Relaxed point defects in GaZn5Si3Ir9 (P4mm)

Each is one defect in a periodic cell, named by the atoms that it adds and removes. Nearby atoms may have rearranged, and its site needn't be the most stable one. Unless it was free, the lattice is the bulk crystal's, which may come from another functional.

One interstitial H atom (Ga4HIr36Si12Zn20), relaxed in r2SCAN with the lattice free:
73
Lattice="5.9136 0 0 5.9136 5.9136 0 -14.7841 -14.7842 27.5304" pbc="T T T"
Ir 1.485 1.482 1.497
Ir 4.441 1.482 1.499
Ir 4.441 4.438 1.501
Ir 7.398 4.438 1.499
Zn 0.007 0.003 3.024
Zn 2.963 0.003 3.024
Zn 2.963 2.96 3.024
Zn 5.92 2.96 3.024
Ir -1.472 -1.475 4.711
Ir 1.485 -1.475 4.707
Ir 1.485 1.482 4.713
Ir 4.441 1.482 4.707
Si -2.951 -2.954 6.086
Si 0.006 -2.954 6.086
Si 0.006 0.003 6.086
Si 2.963 0.003 6.086
Ir -1.472 -1.475 7.504
Ir 1.485 -1.475 7.501
Ir 1.485 1.481 7.508
Ir 4.441 1.481 7.501
Zn -2.948 -2.951 9.147
Zn 0.004 -2.951 9.147
Zn 0.004 0 9.147
Zn 2.966 0 9.147
Ir -4.429 -4.432 10.767
Ir -1.472 -4.432 10.789
Ir -1.472 -1.475 10.786
Ir 1.485 -1.475 10.789
Si -5.906 -5.909 12.211
Si -2.952 -5.909 12.211
Si -2.952 -2.955 12.211
Si 0.008 -2.955 12.211
Ir -4.429 -4.432 13.563
Ir -1.472 -4.432 13.584
Ir -1.472 -1.475 13.578
Ir 1.485 -1.475 13.584
Zn -5.916 -5.919 15.277
Zn -2.943 -5.919 15.277
Zn -2.943 -2.946 15.277
Zn -0.002 -2.946 15.277
Ir -7.386 -7.389 16.739
Ir -4.429 -4.432 16.689
Ir -4.429 -7.389 16.788
Ir -1.472 -4.432 16.788
Zn -8.828 -8.831 18.276
Zn -5.944 -8.831 18.276
Zn -5.944 -5.947 18.276
Zn -2.914 -5.947 18.276
H -4.429 -4.432 18.369
Ir -7.386 -10.346 19.998
Ir -7.386 -7.389 20.029
Ir -4.429 -7.389 19.998
Ir -10.343 -10.346 20.107
Si -8.858 -8.861 21.421
Si -5.914 -8.861 21.421
Si -5.914 -5.917 21.421
Si -2.944 -5.917 21.421
Ir -7.386 -10.346 22.799
Ir -7.386 -7.389 22.824
Ir -4.429 -7.389 22.799
Ir -10.343 -10.346 22.864
Zn -11.822 -11.825 24.492
Zn -8.863 -11.825 24.492
Zn -8.863 -8.866 24.492
Zn -5.909 -8.866 24.492
Ir -13.3 -13.303 26.023
Ir -10.343 -13.303 26.023
Ir -10.343 -10.346 26.025
Ir -7.386 -10.346 26.023
Ga -11.82 -11.823 27.523
Ga -8.865 -11.823 27.523
Ga -8.865 -8.868 27.523
Ga -5.906 -8.868 27.523
